Relaxed point defects in GaBO3 (P6322)

Each is one defect in a periodic cell, named by the atoms that it adds and removes. Nearby atoms may have rearranged, and its site needn't be the most stable one. Unless it was free, the lattice is the bulk crystal's, which may come from another functional.

One O vacancy (B24Ga24O71), relaxed in HSE06:
119
Lattice="9.0769 0 -4.8912 -4.5385 7.8609 -4.8912 9.0769 15.7217 -4.8912" pbc="T T T"
Ga 11.349 22.259 -13.441
B 9.075 15.727 -12.2
O 9.762 16.914 -12.203
O 12.03 18.46 -12.227
B 11.343 19.649 -12.231
O 14.519 19.637 -12.218
O 9.97 19.652 -12.227
O 12.031 20.834 -12.235
O 9.758 22.398 -12.234
Ga 9.085 13.111 -11.002
Ga 6.798 17.038 -10.997
Ga 11.354 17.033 -11.003
Ga 9.068 20.965 -10.999
O 6.142 10.584 -9.814
B 6.811 11.79 -9.8
O 8.185 11.792 -9.799
B 11.344 11.79 -9.776
O 6.12 12.97 -9.793
O 10.662 12.982 -9.774
O 12.947 14.538 -9.782
O 5.917 15.719 -9.784
O 10.457 15.73 -9.751
B 13.637 15.724 -9.787
O 15.013 15.72 -9.78
O 8.395 16.915 -9.753
O 12.951 16.913 -9.789
O 6.128 18.474 -9.772
O 10.664 18.47 -9.784
B 6.806 19.673 -9.767
O 8.178 19.669 -9.774
B 11.346 19.66 -9.793
O 6.106 20.847 -9.8
O 8.404 14.536 -9.747
B 9.083 15.729 -9.748
B 4.661 7.741 -9.647
Ga 9.069 10.482 -8.553
Ga 6.812 14.406 -8.563
Ga 11.356 14.409 -8.561
Ga 9.066 18.362 -8.563
Ga 4.564 10.454 -8.546
Ga 13.614 10.477 -8.55
Ga 2.274 14.406 -8.55
Ga 4.552 18.343 -8.544
O 9.743 6.68 -7.355
O 7.671 7.874 -7.362
B 9.041 7.86 -7.359
O 9.743 9.048 -7.352
O 12.248 15.742 -7.356
B 6.825 3.935 -7.311
O 7.488 5.106 -7.272
O 3.141 7.868 -7.317
B 4.512 7.859 -7.277
O 12.24 7.872 -7.309
O 5.22 9.041 -7.292
O 0.684 9.061 -7.341
O 2.963 10.6 -7.327
O 7.491 10.601 -7.348
O 12.029 10.604 -7.325
O 0.908 11.792 -7.335
B 2.281 11.791 -7.328
O 5.441 11.785 -7.343
B 6.811 11.789 -7.344
O 9.973 11.791 -7.345
B 11.345 11.792 -7.334
O 2.965 12.98 -7.319
O 7.5 12.977 -7.344
O 12.034 12.98 -7.343
O 0.69 14.541 -7.303
O 5.237 14.529 -7.338
O 9.807 14.548 -7.261
O 3.176 15.717 -7.328
B 4.549 15.717 -7.336
O 7.738 15.718 -7.305
B 9.109 15.726 -7.269
O 5.24 16.9 -7.336
O 9.793 16.921 -7.291
O 7.509 18.446 -7.326
O 5.193 6.674 -7.229
Ga 4.558 5.229 -6.103
Ga 9.043 5.243 -6.14
Ga 2.263 9.177 -6.105
Ga 6.812 9.151 -6.098
Ga 4.545 13.096 -6.112
Ga 9.071 13.07 -6.114
Ga 6.848 17.007 -6.119
O 6.167 2.712 -4.893
O 3.646 3.936 -4.903
B 6.844 3.912 -4.877
O 8.212 3.9 -4.863
O 1.581 5.127 -4.898
O 6.137 5.088 -4.85
O -0.749 6.696 -4.937
O 8.393 6.67 -4.888
B -0.046 7.865 -4.919
O 1.327 7.873 -4.896
B 4.532 7.854 -4.855
B 9.081 7.855 -4.893
O 3.842 9.043 -4.867
O 8.398 9.045 -4.89
O -0.746 9.054 -4.925
O 1.574 10.603 -4.886
O 6.114 10.591 -4.888
O 3.638 11.786 -4.885
B 6.805 11.775 -4.892
O 8.175 11.767 -4.895
O 6.124 12.969 -4.896
O 8.411 14.487 -4.885
O 8.56 1.088 -4.838
O 3.842 6.67 -4.847
O 5.906 7.857 -4.846
Ga -2.501 6.812 -3.885
Ga 4.579 2.634 -3.705
Ga 2.251 6.579 -3.664
B 4.548 0.008 -2.457
O 2.991 2.799 -2.504
O 0.914 3.938 -2.462
B 2.279 3.98 -2.475
O 2.958 5.16 -2.446
Ga 2.34 1.433 -1.355
